Relaxed surfaces of GeAsSbTe (R3m)

Miller indices refer to the conventional cell with roughly a = 4.1 Å, c = 22.3 Å. A slab's termination, or an adsorbate's site, needn't be the most stable one. Unless it was free, the lattice is the bulk crystal's, which may come from another functional.

A (0001) slab (2 As, 2 Ge, 2 Sb and 2 Te atoms), relaxed in r2SCAN+rVV10 with the first 4 atoms held:
8
Lattice="4.0557 0 0 -2.0278 3.5123 0 0 0 26.6531" pbc="T T F"
As 2.028 1.171 10.531
Sb 0 0 11.933
Te 0 2.342 14.72
Ge 2.028 1.171 16.188
Te 0 0 7.107
Ge 0 2.342 8.566
As 0 0 18.137
Sb 0 2.342 19.541
